Relaxed structures from a DFT study of the aqueous cleavage of the Si-O bond of Si(OH)3-OSiH3 (a cluster model of SiO2) by OH⁻; no further explicit waters

They can include metastable forms and fragments. Learned potentials proposed many of the starting structures.

The reactants' complex (7 H, 5 O and 2 Si atoms, charge -1, singlet), relaxed in B3LYP-D4 in a continuum of water:
14
pbc="F F F"
O 0.636 0.179 2.452
Si -0.229 -0.449 1.171
O -0.574 -2.041 1.529
O -1.554 0.31 0.794
O 0.936 -0.458 -0.003
Si 1.22 -0.237 -1.6
O -1.507 2.223 -0.991
H 0.133 0.325 3.266
H -1.674 1.791 -1.84
H -1.52 1.474 -0.312
H 2.262 -1.202 -2.03
H -0.011 -0.466 -2.399
H 1.71 1.14 -1.852
H 0.172 -2.589 1.814

The products' complex (7 H, 5 O and 2 Si atoms, charge -1, singlet), relaxed in B3LYP-D4 in a continuum of water:
14
pbc="F F F"
O 0.487 -1.074 -3.019
Si 0.71 -0.317 -1.578
O -0.452 0.79 -1.26
O 0.711 -1.359 -0.315
O -1.198 -0.208 1.02
Si -1.001 0.537 2.432
O 2.18 0.368 -1.839
H -0.335 -1.571 -3.14
H -0.88 0.568 -0.366
H 0.005 -1.063 0.354
H -2.099 1.511 2.738
H -0.96 -0.409 3.593
H 0.272 1.326 2.506
H 2.559 0.901 -1.124

An intermediate (7 H, 5 O and 2 Si atoms, charge -1, singlet), relaxed in B3LYP-D4 in a continuum of water:
14
pbc="F F F"
O 0.153 -0.215 -1.552
Si 0.125 0.866 -0.245
O 1.534 1.207 0.642
O 0.47 2.185 -1.356
O -0.229 -0.512 0.84
Si -0.338 -2.117 0.635
O -1.315 1.621 0.245
H 0.345 0.23 -2.389
H 1.626 0.599 1.388
H 0.546 3.041 -0.915
H 0.912 -2.729 0.102
H -1.454 -2.522 -0.267
H -0.601 -2.745 1.96
H -1.772 1.091 0.913
